Relaxed crystal structures

NaFeO2 (Pmc21), relaxed in r2SCAN+U:
{"group": "Pmc2_1", "cell": {"a": 3.223, "b": 6.195, "c": 5.394}, "sites": [["Fe", "2a", 0, 0.3447, 0], ["Na", "2b", 0.5, 0.8325, -0.0104], ["O", "2a", 0, 0.3877, 0.342], ["O", "2b", 0.5, 0.8034, 0.4216]]}

FeAsO4 (Cc), relaxed in r2SCAN+U:
{"group": "Cc", "cell": {"a": 5.254, "b": 9.268, "c": 8.892, "beta": 89.83}, "sites": [["Fe", "4a", 0, 0.3362, 0], ["As", "4a", 0.0004, 0.6642, 0.8726], ["O", "4a", 0.1197, 0.3478, 0.1974], ["O", "4a", 0.8613, 0.5088, 0.9267], ["O", "4a", 0.7416, 0.1981, 0.9915], ["O", "4a", 0.2803, 0.2957, 0.877]]}
